Relaxed point defects in ZnNd2O4 (P42/ncm)

Each is one defect in a periodic cell, named by the atoms that it adds and removes. Nearby atoms may have rearranged, and its site needn't be the most stable one. Unless it was free, the lattice is the bulk crystal's, which may come from another functional.

Nd in place of one O atom (Nd33O63Zn16, charge +3), loosely relaxed in r2SCAN:
112
Lattice="11.1185 0 0 0 11.1185 0 0 0 12.252" pbc="T T T"
Zn 5.591 0.018 0.146
Zn 8.301 2.759 0.141
Zn 0.018 5.591 0.142
Zn 2.76 8.3 0.146
Zn 0.004 0.003 0.216
Zn 2.776 2.775 0.217
O 6.908 4.161 0.182
Zn 5.536 5.536 0.206
O 4.16 6.905 0.186
O 9.737 6.989 0.181
Zn 8.361 8.36 0.207
O 6.991 9.738 0.187
O 4.128 4.124 0.383
O 9.648 4.247 0.371
O 4.247 9.648 0.373
O 9.773 9.768 0.382
Nd 2.721 0.056 1.634
Nd 0.058 2.712 1.632
Nd 8.241 5.659 1.739
Nd 5.656 8.239 1.735
Nd 8.237 0.041 1.762
Nd 5.664 2.741 1.767
Nd 2.74 5.663 1.765
Nd 0.036 8.23 1.766
O 0.293 0.287 2.21
O 5.783 0.398 2.217
O 8.116 2.389 2.217
O 2.487 2.484 2.208
O 0.393 5.777 2.216
O 2.38 8.114 2.217
O 5.835 5.828 2.323
O 8.066 8.063 2.323
O 5.197 3.037 3.921
O 10.908 2.99 3.893
O 8.763 5.133 3.898
O 3.033 5.194 3.919
O 10.861 8.699 3.92
O 5.136 8.763 3.898
O 2.99 10.904 3.897
O 8.698 10.862 3.918
Nd 5.361 11.084 4.449
Nd 11.115 0 4.452
Nd 2.779 2.777 4.45
Nd 8.541 2.814 4.452
Nd 5.431 5.436 4.501
Nd 11.082 5.358 4.452
Nd 2.816 8.533 4.451
Nd 8.462 8.463 4.5
O 6.949 6.948 5.666
O 6.949 1.39 5.793
O 1.388 6.946 5.792
Zn 8.353 0.007 6.043
O 1.389 1.388 5.968
Zn 5.543 2.77 6.042
Zn 2.771 5.543 6.043
Zn 0.008 8.353 6.04
O 4.147 1.383 6.13
O 9.75 1.394 6.131
O 1.384 4.146 6.129
O 6.955 4.152 6.101
Zn 8.347 5.55 6.058
O 9.744 6.942 6.102
O 4.153 6.955 6.099
Zn 5.551 8.346 6.062
O 1.395 9.75 6.129
O 6.942 9.744 6.099
Zn 2.771 0.007 6.393
Zn 0.008 2.77 6.396
O 4.195 4.195 6.443
O 9.703 9.702 6.44
O 9.735 4.163 6.565
O 4.163 9.734 6.561
Nd 5.781 0.067 7.753
Nd 8.115 2.707 7.754
Nd 2.811 2.808 7.752
Nd 5.671 5.673 7.779
Nd 0.069 5.784 7.754
Nd 2.708 8.114 7.75
Nd 8.228 8.227 7.781
Nd 11.087 11.085 7.753
O 7.965 5.932 8.278
O 5.935 7.963 8.275
O 8.128 0.351 8.359
O 5.769 2.425 8.36
O 2.424 5.768 8.358
O 0.352 8.129 8.361
O 2.473 0.304 8.576
O 0.309 2.469 8.573
O 3.148 3.149 9.963
O 8.182 3.376 9.961
O 10.519 5.71 9.962
O 3.379 8.172 9.961
O 5.72 10.517 9.963
O 10.751 10.753 9.966
O 5.401 5.402 10.069
O 8.496 8.497 10.07
Nd 1.393 1.388 10.426
Nd 10.432 3.46 10.441
Nd 3.469 10.424 10.439
Nd 8.182 5.714 10.536
Nd 5.717 8.179 10.531
Nd 5.545 2.947 10.56
Nd 2.946 5.547 10.559
Nd 10.951 8.351 10.56
Nd 8.35 10.952 10.561
O 3.912 1.202 11.948
O 6.943 1.39 11.901
O 1.389 6.945 11.901
O 9.97 1.57 11.957
O 1.204 3.914 11.955
O 1.573 9.972 11.951
O 6.949 6.948 12.13

Nd in place of one O atom (Nd33O63Zn16, charge +5), loosely relaxed in r2SCAN:
112
Lattice="11.1185 0 0 0 11.1185 0 0 0 12.252" pbc="T T T"
Zn 8.39 2.768 0.117
O 6.936 4.14 0.119
Zn 5.551 5.551 0.145
O 4.142 6.938 0.1
Zn 2.771 8.393 0.074
Zn 5.663 0.043 0.203
Zn 0.045 5.656 0.207
O 9.7 6.95 0.189
O 6.953 9.696 0.181
O 4.176 4.18 0.314
Zn 8.329 8.326 0.322
O 9.716 4.218 0.375
O 4.224 9.715 0.354
O 9.737 9.735 0.484
Zn 11.046 11.045 0.574
Nd 2.897 0.143 1.733
Nd 5.603 2.793 1.749
Nd 0.156 2.889 1.733
Nd 8.194 5.601 1.723
Nd 5.592 8.199 1.725
Nd 8.13 0.065 1.773
Nd 2.805 5.616 1.75
Nd 0.082 8.133 1.767
O 2.548 2.537 2.051
O 5.729 0.408 2.228
O 8.088 2.413 2.205
O 0.423 5.736 2.227
O 2.433 8.098 2.193
O 0.515 0.509 2.281
O 5.732 5.749 2.299
O 7.958 7.969 2.326
O 5.152 3.009 3.928
O 3.011 5.148 3.929
O 8.753 5.14 3.881
O 10.844 8.673 3.879
O 5.135 8.756 3.885
O 8.684 10.832 3.882
O 10.942 3.05 3.959
O 3.044 10.94 3.963
Nd 2.819 2.812 4.449
Nd 11.084 11.075 4.408
Nd 8.462 2.828 4.453
Nd 5.413 5.41 4.513
Nd 11.071 5.401 4.463
Nd 8.415 8.409 4.471
Nd 2.824 8.467 4.451
Nd 5.392 11.071 4.467
O 6.928 6.928 5.695
O 6.924 1.373 5.779
O 1.375 6.922 5.779
O 1.367 1.367 5.984
Zn 11.11 8.326 5.99
Zn 8.329 11.107 5.982
O 9.738 1.361 6.058
Zn 11.099 2.772 6.141
O 6.955 4.119 6.064
Zn 2.766 5.534 6.137
Zn 8.331 5.518 6.079
O 9.729 6.911 6.071
O 4.12 6.952 6.065
Zn 5.517 8.33 6.07
O 1.362 9.737 6.064
O 6.914 9.726 6.071
Zn 5.538 2.765 6.153
Zn 2.772 11.098 6.165
O 4.135 1.382 6.254
O 1.382 4.135 6.255
O 9.653 9.65 6.355
O 4.141 4.14 6.492
O 9.738 4.144 6.562
O 4.147 9.737 6.567
Nd 11.007 11.013 7.632
Nd 5.812 0.075 7.702
Nd 0.079 5.803 7.703
Nd 8.177 8.178 7.728
Nd 2.688 2.693 7.809
Nd 8.23 2.688 7.81
Nd 5.639 5.642 7.763
Nd 2.692 8.223 7.811
O 8.141 0.309 8.302
O 7.938 5.879 8.262
O 5.876 7.939 8.268
O 0.312 8.131 8.3
O 5.887 2.434 8.402
O 2.441 5.881 8.405
O 2.285 0.194 8.672
O 0.176 2.288 8.681
O 10.528 5.785 9.942
O 5.789 10.537 9.943
O 10.565 10.56 9.865
O 8.403 3.374 10.022
O 3.365 8.425 10.022
O 8.403 8.401 10.049
O 3.067 3.058 10.062
O 5.407 5.397 10.06
Nd 0.949 0.952 10.425
Nd 10.638 3.609 10.471
Nd 8.163 5.714 10.522
Nd 5.706 8.172 10.529
Nd 10.839 8.248 10.491
Nd 3.614 10.661 10.461
Nd 8.256 10.839 10.496
Nd 5.628 2.96 10.58
Nd 2.961 5.609 10.583
O 7.127 1.339 11.894
O 1.34 7.118 11.888
O 10.399 1.608 12.004
O 1.611 10.402 12.003
O 4.157 1.346 12.086
Zn 2.866 2.861 12.127
O 1.343 4.146 12.08
O 6.931 6.932 12.135

Nd in place of one O atom (Nd33O63Zn16, charge -1), loosely relaxed in r2SCAN:
112
Lattice="11.1185 0 0 0 11.1185 0 0 0 12.252" pbc="T T T"
Zn 5.559 0.013 0.043
Zn 8.33 2.766 0.069
O 6.913 4.154 0.094
Zn 0.013 5.561 0.06
O 4.173 6.932 0.105
O 9.75 6.99 0.098
Zn 2.766 8.332 0.057
O 6.97 9.73 0.11
Zn 5.574 5.571 0.202
Zn 8.33 8.327 0.231
O 4.252 9.644 0.241
O 9.635 4.261 0.25
O 4.224 4.253 0.728
O 9.637 9.666 0.812
Nd 5.637 2.677 1.746
Nd 8.195 0.125 1.758
Nd 11.017 2.89 1.762
Nd 8.253 5.628 1.762
Nd 2.67 5.675 1.751
Nd 0.119 8.232 1.751
Nd 5.64 8.244 1.756
Nd 2.916 10.996 1.776
O 0.45 0.393 2.081
O 2.41 2.344 2.086
O 5.712 0.31 2.236
O 8.111 2.507 2.242
O 0.289 5.762 2.239
O 2.487 8.159 2.239
O 5.896 5.875 2.348
O 7.992 7.968 2.359
O 5.133 2.99 3.916
O 2.98 5.144 3.912
O 8.777 5.119 3.909
O 5.125 8.769 3.9
O 10.912 8.763 3.913
O 8.751 10.92 3.91
O 10.977 2.919 4.046
O 2.934 10.956 4.064
Nd 0.068 0.074 4.311
Nd 2.707 2.714 4.319
Nd 8.525 2.798 4.478
Nd 5.389 5.397 4.461
Nd 11.1 5.369 4.478
Nd 2.803 8.524 4.483
Nd 8.499 8.506 4.456
Nd 5.369 11.093 4.483
O 6.948 6.947 5.641
O 6.948 1.388 5.742
O 1.388 6.948 5.743
O 1.389 1.385 5.917
Zn 8.339 5.559 5.994
Zn 5.561 8.337 6.008
Zn 5.513 2.78 6.064
O 6.946 4.15 6.057
Zn 2.78 5.512 6.07
O 4.151 6.945 6.063
O 9.746 6.954 6.054
Zn 11.116 8.386 6.059
O 6.955 9.745 6.06
Zn 8.386 11.116 6.063
O 4.164 1.384 6.221
O 9.736 1.393 6.207
O 1.387 4.159 6.204
O 1.395 9.731 6.227
Zn 2.766 0.01 6.318
Zn 0.013 2.764 6.317
O 9.722 4.178 6.478
O 4.18 9.719 6.482
O 4.194 4.193 6.558
O 9.708 9.708 6.558
Nd 5.723 0.067 7.745
Nd 8.185 2.712 7.743
Nd 0.062 5.714 7.746
Nd 2.707 8.176 7.742
Nd 5.691 5.68 7.766
Nd 8.225 8.215 7.768
Nd 0.043 0.044 7.866
Nd 2.732 2.733 7.857
O 8.037 0.334 8.304
O 5.878 2.449 8.304
O 2.436 5.866 8.301
O 8.026 5.879 8.257
O 0.32 8.025 8.307
O 5.883 8.021 8.257
O 2.476 0.301 8.45
O 0.289 2.488 8.441
O 8.258 3.23 9.969
O 3.36 3.368 9.985
O 5.46 5.459 10.049
O 10.669 5.634 9.972
O 3.219 8.233 9.973
O 10.543 10.551 10.019
O 5.659 10.679 9.976
O 8.449 8.449 10.05
Nd 10.658 3.228 10.446
Nd 3.244 10.64 10.427
Nd 5.737 2.955 10.472
Nd 8.255 5.649 10.538
Nd 2.973 5.745 10.467
Nd 5.656 8.247 10.534
Nd 10.951 8.167 10.477
Nd 8.159 10.931 10.471
O 4.067 1.351 12.014
O 6.955 1.384 11.974
Zn 3.145 3.158 11.963
O 1.322 4.031 12.042
O 1.404 6.926 11.976
O 1.411 9.806 12.034
Zn 10.718 10.733 12.024
Nd 1.389 1.37 12.061
O 9.845 1.444 12.058
O 6.957 6.946 12.099

Nd in place of one O atom (Nd33O63Zn16, charge +4, atomic moments summing to 0.6 μB), relaxed in r2SCAN:
112
Lattice="11.1185 0 0 0 11.1185 0 0 0 12.252" pbc="T T T"
Zn 8.4 2.757 0.111
O 6.926 4.126 0.117
Zn 5.531 5.53 0.134
O 4.13 6.929 0.088
Zn 2.762 8.402 0.057
Zn 5.688 0.031 0.22
O 4.136 4.141 0.238
Zn 0.034 5.681 0.219
O 9.687 6.95 0.197
O 6.949 9.681 0.184
O 9.728 4.204 0.392
Zn 8.325 8.323 0.354
O 4.207 9.732 0.37
O 9.73 9.733 0.54
Zn 11.048 11.05 0.552
Nd 2.865 0.212 1.683
Nd 0.228 2.861 1.683
Nd 8.183 5.575 1.717
Nd 5.56 8.187 1.719
Nd 8.142 0.098 1.767
Nd 5.558 2.803 1.75
Nd 2.814 5.574 1.751
Nd 0.122 8.148 1.755
O 5.758 0.413 2.242
O 8.055 2.434 2.211
O 2.638 2.621 2.185
O 0.431 5.767 2.238
O 2.46 8.057 2.201
O 0.511 0.506 2.277
O 5.68 5.706 2.284
O 7.914 7.929 2.344
O 10.947 3.041 3.929
O 8.741 5.142 3.884
O 5.134 8.738 3.889
O 10.858 8.684 3.872
O 8.702 10.837 3.876
O 3.031 10.933 3.931
O 5.184 3.026 3.955
O 3.019 5.186 3.957
Nd 8.454 2.831 4.443
Nd 2.825 8.451 4.443
Nd 11.093 11.082 4.409
Nd 2.843 2.845 4.483
Nd 5.405 5.409 4.511
Nd 11.072 5.39 4.452
Nd 8.419 8.41 4.465
Nd 5.381 11.066 4.458
O 6.929 6.929 5.689
O 6.925 1.367 5.769
O 1.37 6.922 5.776
O 1.366 1.366 5.984
Zn 11.112 8.329 5.986
Zn 8.333 11.109 5.975
O 9.74 1.364 6.059
Zn 11.099 2.774 6.124
O 6.955 4.122 6.091
Zn 8.332 5.519 6.068
O 9.727 6.917 6.062
O 4.123 6.953 6.095
Zn 5.518 8.331 6.064
O 1.365 9.739 6.067
O 6.92 9.724 6.061
Zn 2.772 11.098 6.138
Zn 5.547 2.762 6.169
Zn 2.763 5.544 6.173
O 4.14 1.377 6.256
O 1.377 4.14 6.266
O 9.659 9.655 6.355
O 4.144 4.142 6.514
O 9.74 4.146 6.549
O 4.148 9.741 6.553
Nd 11.005 11.012 7.64
Nd 5.815 0.071 7.702
Nd 0.072 5.807 7.706
Nd 8.182 8.185 7.728
Nd 2.679 2.678 7.809
Nd 8.245 2.691 7.821
Nd 5.646 5.648 7.771
Nd 2.695 8.244 7.826
O 8.149 0.305 8.298
O 7.948 5.895 8.252
O 5.888 7.95 8.26
O 0.308 8.14 8.299
O 5.908 2.414 8.404
O 2.423 5.904 8.411
O 2.289 0.184 8.676
O 0.165 2.29 8.687
O 10.514 5.777 9.937
O 5.779 10.527 9.935
O 10.53 10.525 9.872
O 3.088 3.068 10.023
O 8.43 3.397 10.015
O 3.386 8.467 10.02
O 5.426 5.412 10.056
O 8.388 8.385 10.053
Nd 0.937 0.937 10.427
Nd 10.663 3.609 10.491
Nd 8.156 5.72 10.512
Nd 5.707 8.169 10.521
Nd 10.841 8.249 10.497
Nd 3.617 10.702 10.485
Nd 8.255 10.839 10.5
Nd 5.623 2.955 10.593
Nd 2.956 5.593 10.596
O 7.154 1.326 11.881
O 1.332 7.137 11.873
O 10.288 1.57 11.987
O 1.564 10.276 11.988
O 4.289 1.372 12.096
Zn 2.776 2.767 12.069
O 1.362 4.266 12.083
O 6.92 6.921 12.151

Nd in place of one Zn atom (Nd33O64Zn15, charge +1), loosely relaxed in r2SCAN:
112
Lattice="11.1185 0 0 0 11.1185 0 0 0 12.252" pbc="T T T"
O 4.201 6.933 0.025
Zn 2.833 8.303 0.04
O 9.777 7.061 0.1
O 6.906 9.615 0.093
O 1.497 9.686 0.134
Zn 5.608 11.116 0.128
O 4.144 4.174 0.194
O 9.683 4.306 0.25
Zn 0.012 5.622 0.165
O 4.201 9.737 0.369
O 9.715 1.672 0.53
Zn 8.34 8.324 0.472
O 9.619 9.762 0.924
Nd 2.858 0.192 1.722
Nd 8.118 0.341 1.745
Nd 0.224 2.885 1.734
Nd 8.139 5.439 1.735
Nd 2.801 5.543 1.713
Nd 0.222 8.182 1.714
Nd 5.561 8.151 1.706
Nd 5.481 2.845 1.76
O 0.595 0.528 2.213
O 5.706 0.455 2.211
O 2.66 2.592 2.164
O 5.675 5.604 2.246
O 0.416 5.717 2.234
O 7.766 2.727 2.347
O 2.586 7.894 2.268
O 7.842 7.774 2.39
O 10.877 3.027 3.921
O 3.036 5.159 3.936
O 8.757 5.17 3.904
O 5.194 8.738 3.862
O 10.863 8.733 3.865
O 3.066 10.871 3.905
O 8.71 10.962 3.884
O 5.123 3.029 3.986
Nd 11.109 0.016 4.371
Nd 11.074 5.402 4.447
Nd 8.462 8.478 4.411
Nd 5.411 11.082 4.443
Nd 2.824 2.835 4.474
Nd 8.458 2.844 4.492
Nd 5.401 5.394 4.496
Nd 2.858 8.465 4.456
O 1.379 6.946 5.739
O 6.968 6.951 5.695
O 1.377 1.379 5.836
O 6.931 1.378 5.774
Zn 8.344 5.541 6.022
Zn 5.56 8.333 6.003
Zn 0 8.37 6.033
O 6.947 9.73 6.031
Zn 5.548 2.769 6.145
O 6.951 4.148 6.074
Zn 2.775 5.558 6.14
O 4.162 6.95 6.05
O 9.736 6.952 6.066
O 1.374 9.754 6.125
Zn 8.353 11.116 6.075
O 4.152 1.378 6.192
O 9.747 1.37 6.22
O 1.385 4.163 6.174
Zn 2.761 11.116 6.24
Zn 0.002 2.763 6.273
O 4.173 9.722 6.433
O 4.159 4.162 6.511
O 9.731 4.166 6.488
O 9.71 9.71 6.507
Nd 5.67 0.061 7.734
Nd 0.1 5.721 7.709
Nd 8.194 8.162 7.702
Nd 0.037 0.012 7.823
Nd 2.697 2.678 7.827
Nd 8.243 2.702 7.821
Nd 5.658 5.651 7.783
Nd 2.729 8.257 7.8
O 7.964 0.283 8.303
O 7.985 5.819 8.292
O 2.476 5.936 8.329
O 5.855 7.988 8.272
O 0.356 8.05 8.293
O 2.491 0.223 8.42
O 0.324 2.475 8.409
O 5.908 2.467 8.372
O 3.224 3.298 9.912
O 10.744 5.548 9.941
O 8.693 3.202 10.007
O 5.366 5.475 10.029
O 8.467 8.324 9.985
O 3.212 8.53 10.023
O 10.436 10.485 9.95
O 5.477 10.607 9.953
Nd 8.042 10.717 10.413
Nd 11.019 3.213 10.503
Nd 2.933 5.596 10.539
Nd 10.936 8.115 10.452
Nd 5.58 8.228 10.537
Nd 5.522 2.92 10.566
Nd 8.361 5.646 10.553
Nd 3.117 10.887 10.563
O 1.467 1.479 11.432
O 7.07 1.272 11.782
Zn 2.797 2.797 11.944
O 1.397 6.965 11.883
Zn 8.344 2.803 12.035
Nd 11.015 0.032 12.073
O 4.242 1.401 12.062
O 6.992 6.885 12.095
O 6.905 4.095 12.188
O 1.403 4.22 12.165
Zn 5.569 5.528 12.238

Zn in place of one O atom (Nd32O63Zn17, charge +2), loosely relaxed in r2SCAN:
112
Lattice="11.1185 0 0 0 11.1185 0 0 0 12.252" pbc="T T T"
Zn 5.615 0.021 0.138
Zn 0.06 0.058 0.052
O 6.927 4.188 0.085
Zn 0.024 5.613 0.138
O 4.192 6.926 0.085
O 9.748 6.996 0.146
O 6.997 9.744 0.146
Zn 8.289 2.795 0.207
O 4.121 4.119 0.215
Zn 5.541 5.538 0.166
Zn 2.797 8.286 0.206
Zn 8.37 8.367 0.269
O 9.693 4.23 0.421
O 4.231 9.691 0.422
O 9.786 9.786 0.389
Nd 8.245 0.145 1.686
Nd 2.777 0.163 1.72
Nd 5.494 2.742 1.69
Nd 0.164 2.777 1.722
Nd 2.744 5.493 1.689
Nd 8.22 5.629 1.728
Nd 0.146 8.244 1.686
Nd 5.632 8.217 1.729
O 0.415 0.412 2.142
O 5.759 0.386 2.237
O 0.389 5.758 2.236
O 2.51 2.507 2.261
O 7.952 2.487 2.251
O 5.781 5.779 2.299
O 2.488 7.95 2.25
O 8.002 7.999 2.314
O 10.887 8.707 3.843
O 8.71 10.883 3.842
O 5.179 3.039 3.921
O 10.848 3.037 3.931
O 3.039 5.179 3.92
O 8.723 5.181 3.908
O 5.181 8.719 3.908
O 3.037 10.844 3.93
Nd 8.399 2.862 4.44
Nd 11.083 5.422 4.45
Nd 2.861 8.395 4.44
Nd 5.422 11.081 4.45
Nd 11.078 11.076 4.37
Nd 2.864 2.863 4.496
Nd 5.393 5.392 4.497
Nd 8.431 8.427 4.468
O 6.929 6.928 5.687
O 6.923 1.385 5.775
O 1.386 6.921 5.777
Zn 8.339 0.009 5.95
O 1.347 1.345 5.89
O 9.743 6.948 6.037
Zn 0.01 8.338 5.954
O 6.95 9.741 6.036
O 9.722 1.385 6.119
Zn 11.093 2.777 6.076
O 6.961 4.143 6.135
Zn 8.351 5.55 6.068
O 4.144 6.959 6.136
Zn 5.552 8.349 6.068
O 1.386 9.721 6.12
Zn 2.778 11.091 6.075
O 4.124 1.384 6.239
O 1.386 4.123 6.24
Zn 5.548 2.759 6.298
Zn 2.76 5.547 6.303
O 9.706 9.705 6.308
O 4.172 4.17 6.558
O 9.742 4.159 6.56
O 4.161 9.741 6.559
Nd 11.059 11.058 7.694
Nd 2.645 2.642 7.834
Nd 8.263 2.644 7.799
Nd 5.746 5.744 7.752
Nd 11.111 5.778 7.796
Nd 2.645 8.262 7.799
Nd 8.3 8.297 7.795
Nd 5.78 11.11 7.796
O 8.154 0.211 8.35
O 8.082 5.997 8.282
O 6 8.08 8.282
O 5.952 2.346 8.378
O 2.348 5.95 8.38
O 0.213 8.152 8.351
O 2.275 0.241 8.641
O 0.243 2.273 8.641
O 3.33 3.327 9.88
O 8.4 3.329 9.984
O 5.494 5.492 10.012
O 10.614 5.529 10.023
O 3.33 8.399 9.984
O 5.532 10.613 10.022
O 10.718 10.717 9.991
Zn 1.05 1.048 10.128
O 8.53 8.53 10.082
Nd 8.252 5.682 10.538
Nd 5.683 8.25 10.537
Nd 5.632 2.997 10.554
Nd 10.647 3.282 10.622
Nd 3 5.629 10.555
Nd 10.945 8.359 10.593
Nd 3.284 10.645 10.622
Nd 8.36 10.944 10.592
Zn 2.605 2.6 11.627
O 6.966 1.398 11.896
O 1.401 6.962 11.896
O 6.964 6.962 12.115
O 4.083 1.338 12.16
O 9.814 1.498 12.242
O 1.339 4.078 12.161
O 1.498 9.81 12.241

Zn in place of one O atom (Nd32O63Zn17, charge +4), loosely relaxed in r2SCAN:
112
Lattice="11.1185 0 0 0 11.1185 0 0 0 12.252" pbc="T T T"
Zn 0.002 0.001 0.133
O 6.935 4.17 0.109
O 4.173 6.933 0.108
Zn 5.626 0.031 0.154
Zn 8.345 2.785 0.153
Zn 0.034 5.625 0.154
Zn 5.557 5.554 0.175
O 9.739 6.988 0.162
Zn 2.787 8.342 0.153
O 6.989 9.736 0.161
O 4.157 4.155 0.336
Zn 8.358 8.356 0.267
O 9.704 4.238 0.404
O 4.239 9.702 0.404
O 9.776 9.775 0.426
Nd 2.816 0.135 1.742
Nd 8.214 0.105 1.715
Nd 0.136 2.814 1.743
Nd 5.586 2.758 1.736
Nd 2.762 5.584 1.737
Nd 8.224 5.624 1.73
Nd 0.107 8.212 1.713
Nd 5.625 8.22 1.731
O 0.422 0.42 2.126
O 5.754 0.399 2.23
O 8.051 2.448 2.215
O 2.502 2.5 2.213
O 0.403 5.752 2.23
O 2.45 8.049 2.215
O 5.787 5.784 2.314
O 8.005 8.004 2.311
O 10.875 8.698 3.848
O 8.699 10.871 3.849
O 5.194 3.04 3.937
O 3.042 5.192 3.938
O 8.73 5.151 3.907
O 5.153 8.729 3.907
O 10.865 3.018 3.957
O 3.018 10.863 3.956
Nd 11.08 11.08 4.336
Nd 8.419 2.84 4.443
Nd 2.843 8.415 4.443
Nd 2.851 2.85 4.488
Nd 5.411 5.41 4.515
Nd 11.083 5.396 4.456
Nd 8.404 8.401 4.479
Nd 5.397 11.081 4.457
O 6.926 6.924 5.71
O 6.911 1.379 5.779
O 1.381 6.91 5.78
O 1.324 1.322 5.93
Zn 0.001 8.312 5.918
Zn 8.314 11.117 5.918
O 9.742 6.913 6.027
O 6.915 9.74 6.027
O 9.717 1.363 6.118
Zn 11.097 2.765 6.08
O 6.967 4.129 6.137
Zn 8.348 5.527 6.08
O 4.131 6.965 6.138
Zn 5.529 8.346 6.079
O 1.365 9.715 6.118
Zn 2.767 11.095 6.079
O 4.109 1.392 6.247
O 1.394 4.107 6.247
Zn 5.539 2.761 6.257
Zn 2.764 5.537 6.256
O 9.662 9.66 6.269
O 9.751 4.134 6.596
O 4.174 4.171 6.568
O 4.137 9.748 6.596
Nd 10.976 10.974 7.585
Nd 5.726 5.726 7.747
Nd 5.795 0.007 7.767
Nd 8.24 2.638 7.787
Nd 0.011 5.792 7.767
Nd 2.641 8.237 7.788
Nd 8.266 8.266 7.769
Nd 2.676 2.675 7.856
O 8.163 0.197 8.323
O 8.058 5.977 8.288
O 5.979 8.057 8.29
O 0.199 8.161 8.322
O 5.934 2.358 8.391
O 2.36 5.932 8.39
O 2.266 0.288 8.72
O 0.288 2.265 8.719
Zn 0.854 0.854 9.923
O 10.641 10.638 9.949
O 3.273 3.27 9.982
O 8.399 3.344 9.991
O 5.466 5.464 10.03
O 10.612 5.629 10.026
O 3.345 8.399 9.992
O 5.629 10.612 10.027
O 8.494 8.491 10.08
Nd 5.659 2.998 10.541
Nd 3 5.656 10.54
Nd 10.667 3.38 10.572
Nd 8.247 5.696 10.552
Nd 5.697 8.245 10.552
Nd 10.912 8.301 10.555
Nd 3.38 10.665 10.573
Nd 8.304 10.909 10.555
O 7.011 1.39 11.909
Zn 2.851 2.85 11.939
O 1.393 7.008 11.908
O 4.01 1.318 12.135
O 10.062 1.576 12.084
O 1.32 4.009 12.135
O 6.957 6.955 12.118
O 1.577 10.058 12.087

Zn in place of one O atom (Nd32O63Zn17, charge -2), loosely relaxed in r2SCAN:
112
Lattice="11.1185 0 0 0 11.1185 0 0 0 12.252" pbc="T T T"
Zn 5.568 5.587 0.026
Zn 0.09 5.527 0.131
O 9.742 6.939 0.092
O 4.188 6.972 0.076
Zn 8.263 8.352 0.132
O 9.698 1.363 0.16
O 1.523 4.124 0.198
O 7.081 4.276 0.171
O 1.286 9.62 0.165
O 4.121 9.818 0.2
O 6.845 9.755 0.175
Zn 8.401 2.793 0.278
O 4.239 4.124 0.27
Zn 11.052 11.091 0.287
O 9.649 9.713 0.447
O 9.837 4.152 0.457
Nd 2.808 0.019 1.727
Nd 8.009 0.084 1.676
Nd 0.293 2.67 1.672
Nd 5.549 2.698 1.721
Nd 2.803 5.642 1.66
Nd 8.231 5.699 1.712
Nd 0.135 8.207 1.714
Nd 5.543 8.325 1.662
O 0.443 5.911 2.246
O 5.795 5.903 2.24
O 7.904 7.996 2.234
O 0.448 0.291 2.308
O 5.611 0.377 2.305
O 2.743 2.367 2.253
O 7.896 2.468 2.309
O 2.576 8.051 2.262
O 10.942 3.143 3.844
O 10.66 8.587 3.846
O 5.205 3.173 3.939
O 3.056 5.228 3.892
O 8.759 5.306 3.857
O 5.333 8.657 3.911
O 3.154 10.726 3.941
O 8.472 10.745 3.866
Nd 8.406 2.911 4.448
Nd 0.01 5.474 4.432
Nd 5.412 5.552 4.442
Nd 8.305 8.421 4.422
Nd 11.021 10.985 4.438
Nd 2.923 2.902 4.481
Nd 2.966 8.365 4.476
Nd 5.431 10.992 4.53
O 1.416 1.373 5.723
O 6.937 1.432 5.751
O 1.403 6.933 5.803
O 6.966 6.99 5.823
O 1.35 9.655 5.824
O 9.729 1.378 5.899
Zn 0.029 2.761 5.93
O 6.943 4.267 5.854
Zn 11.073 8.319 5.923
Zn 8.292 0.011 5.966
Zn 8.376 5.571 5.977
Zn 5.589 2.843 6.149
O 4.199 6.912 6.123
O 9.744 6.932 6.134
Zn 2.731 11.054 6.145
O 4.172 1.373 6.228
O 1.387 4.164 6.206
O 6.905 9.776 6.282
O 9.783 4.181 6.352
Zn 2.787 5.553 6.393
Zn 5.553 8.344 6.414
O 9.647 9.69 6.356
O 4.127 4.11 6.648
O 4.145 9.716 6.587
Nd 2.514 2.496 7.808
Nd 8.6 2.754 7.845
Nd 5.794 5.542 7.778
Nd 0.022 5.703 7.818
Nd 8.321 8.192 7.818
Nd 2.51 8.36 7.796
Nd 10.856 11.117 7.834
Nd 5.807 0.35 7.882
O 6.349 2.888 8.205
O 1.985 10.92 8.184
O 0.009 2.323 8.344
O 8.337 0.446 8.37
O 8.248 5.789 8.375
O 2.312 6.041 8.373
O 6.025 7.834 8.376
O 0.087 8.087 8.386
O 2.295 3.278 9.942
O 5.139 5.329 9.963
O 3.204 8.561 9.975
O 6.055 10.592 9.96
Zn 4.046 1.527 10.093
O 8.675 3.084 10.132
O 10.858 5.235 10.06
O 8.619 8.648 10.059
O 10.8 10.807 10.124
Nd 6.14 3.256 10.426
Nd 2.19 10.674 10.41
Nd 2.807 5.454 10.512
Nd 5.559 8.403 10.518
Nd 0.002 2.847 10.602
Nd 8.575 5.482 10.639
Nd 10.898 8.405 10.647
Nd 8.351 11.029 10.624
Zn 5.29 0.234 11.837
O 6.965 6.944 11.841
O 1.408 6.925 11.86
O 1.364 1.342 12.041
O 6.913 1.438 12.047
Zn 2.994 2.579 12.093
Zn 2.795 8.33 12.169
